Relaxed crystal structures

LiBO2 (P41212), relaxed in r2SCAN:
{"group": "P4_12_12", "cell": {"a": 4.377, "c": 18}, "sites": [["Li", "4a", 0.7711, 0.7711, 0], ["Li", "8b", 0.2082, 0.7848, 0.0844], ["B", "4a", 0.3023, 0.3023, 0], ["B", "8b", 0.8065, 0.3024, 0.0834], ["O", "8b", 0.6293, 0.2383, 0.0152], ["O", "8b", 0.128, 0.2159, 0.0674], ["O", "8b", 0.7919, 0.6362, 0.1001]]}

LiBO2 (P212121), relaxed in r2SCAN:
{"group": "P2_12_12_1", "cell": {"a": 4.47, "b": 4.363, "c": 17.72}, "sites": [["Li", "4a", 0.0583, 0.7313, 0.0429], ["Li", "4a", 0.9292, 0.285, 0.1252], ["Li", "4a", 0.4326, 0.2939, 0.2089], ["B", "4a", 0.4392, 0.3101, 0.0416], ["B", "4a", 0.5588, 0.8106, 0.1252], ["B", "4a", 0.0591, 0.8104, 0.2085], ["O", "4a", 0.1109, 0.2631, 0.0272], ["O", "4a", 0.4723, 0.6448, 0.0569], ["O", "4a", 0.5309, 0.144, 0.1098], ["O", "4a", 0.8783, 0.7321, 0.1413], ["O", "4a", 0.3785, 0.7319, 0.1929], ["O", "4a", 0.034, 0.145, 0.2232]]}
